Relaxed structures: F-43m AlP(110) on P-43m Cu3NbS4(110)

2 cells of AlP(110) on 1 of Cu3NbS4(110), with [001] along [001]; the film is strained by −0.3% and −0.3% in the plane and +0.3% along its normal. The learned potential PET-MAD placed the film on the substrate, for up to three pairs of terminations. DFT then relaxed up to 6 Å on each side of the interface, with the rest of the substrate held and the rest of the film rigid, and the same atoms of each slab alone.

The interface (20 Al, 15 Cu, 5 Nb, 20 P and 20 S atoms), relaxed in r2SCAN+rVV10:
80
Lattice="5.4478 0 0 0 7.7043 0 0 0 51.84" pbc="T T F"
S 4.175 4.192 6.573
Cu 2.966 5.982 7.013
Nb 2.737 3.847 8.395
S 1.358 2.036 8.463
Cu 0.012 3.936 8.498
S 1.399 5.806 8.57
S 4.035 3.815 10.315
S 4.059 0.001 10.433
Cu 2.665 1.929 10.366
Cu 2.767 5.737 10.422
Cu 0 0 12.315
Nb 2.724 0 12.315
S 1.389 1.887 12.315
S 1.389 5.817 12.315
S 4.059 0 14.203
Cu 2.724 1.926 14.241
Cu 2.724 5.778 14.241
S 4.059 3.852 14.28
S 1.389 1.965 16.167
Cu 0 3.852 16.167
Nb 2.724 3.852 16.167
S 1.389 5.74 16.167
S 4.059 0 18.132
Cu 2.724 1.926 18.093
S 4.059 3.852 18.055
Cu 2.724 5.778 18.093
Cu 0 0 20.019
Nb 2.724 0 20.019
S 1.389 1.887 20.019
S 1.389 5.817 20.019
S 4.064 -0.001 21.902
Cu 2.717 1.949 21.945
Cu 2.763 5.74 21.914
S 4.031 3.842 21.986
Cu 0.118 3.821 23.6
S 1.441 1.986 23.819
S 1.413 5.714 23.791
Nb 2.777 3.83 23.965
S 4.205 3.77 25.819
Cu 0.53 5.121 25.826
P 1.523 1.799 27.5
P 1.646 5.626 27.677
Al 2.916 3.646 27.816
Al 2.699 7.647 28.084
Al 0.373 1.798 29.553
P 4.405 3.687 29.632
Al 0.304 5.612 29.614
P 4.425 7.573 29.639
P 1.665 1.782 31.556
Al 3.043 3.703 31.573
P 1.673 5.638 31.56
Al 3.043 7.569 31.583
Al 0.325 1.785 33.508
P 4.407 3.712 33.508
Al 0.325 5.637 33.508
P 4.407 7.564 33.508
P 1.683 1.786 35.445
Al 3.048 3.711 35.445
P 1.683 5.638 35.445
Al 3.048 7.563 35.445
Al 0.325 1.785 37.382
P 4.407 3.712 37.382
Al 0.325 5.637 37.382
P 4.407 7.564 37.382
P 1.683 1.786 39.319
Al 3.048 3.711 39.319
P 1.683 5.638 39.319
Al 3.048 7.563 39.319
Al 0.308 1.787 41.23
Al 0.308 5.64 41.23
P 4.381 3.713 41.27
P 4.381 7.566 41.27
P 1.68 1.785 43.172
P 1.68 5.637 43.172
Al 3.049 3.71 43.265
Al 3.049 7.563 43.265
Al 5.362 1.787 44.686
Al 5.362 5.639 44.686
P 4.256 3.711 45.295
P 4.256 7.563 45.295

The strained slab of F-43m AlP(110) alone (20 Al and 20 P atoms), relaxed in r2SCAN+rVV10:
40
Lattice="5.4478 0 0 0 7.7043 0 0 0 32" pbc="T T F"
P 1.548 1.791 7.1
P 1.548 5.643 7.1
Al 2.665 3.717 7.71
Al 2.665 7.568 7.71
Al 0.346 1.791 9.133
Al 0.346 5.643 9.132
P 4.421 3.717 9.234
P 4.421 7.569 9.234
P 1.668 1.791 11.136
P 1.667 5.643 11.136
Al 3.047 3.717 11.178
Al 3.047 7.569 11.178
Al 0.335 1.79 13.096
P 4.417 3.716 13.096
Al 0.335 5.642 13.096
P 4.417 7.568 13.096
P 1.694 1.79 15.033
Al 3.059 3.716 15.033
P 1.694 5.642 15.033
Al 3.059 7.568 15.033
Al 0.335 1.79 16.97
P 4.417 3.716 16.97
Al 0.335 5.642 16.97
P 4.417 7.568 16.97
P 1.694 1.79 18.907
Al 3.059 3.716 18.907
P 1.694 5.642 18.907
Al 3.059 7.568 18.907
Al 0.319 1.792 20.817
Al 0.319 5.644 20.817
P 4.392 3.718 20.858
P 4.392 7.57 20.858
P 1.691 1.79 22.759
P 1.691 5.642 22.759
Al 3.059 3.715 22.853
Al 3.059 7.567 22.853
Al 5.373 1.791 24.274
Al 5.373 5.644 24.274
P 4.267 3.716 24.883
P 4.267 7.568 24.883
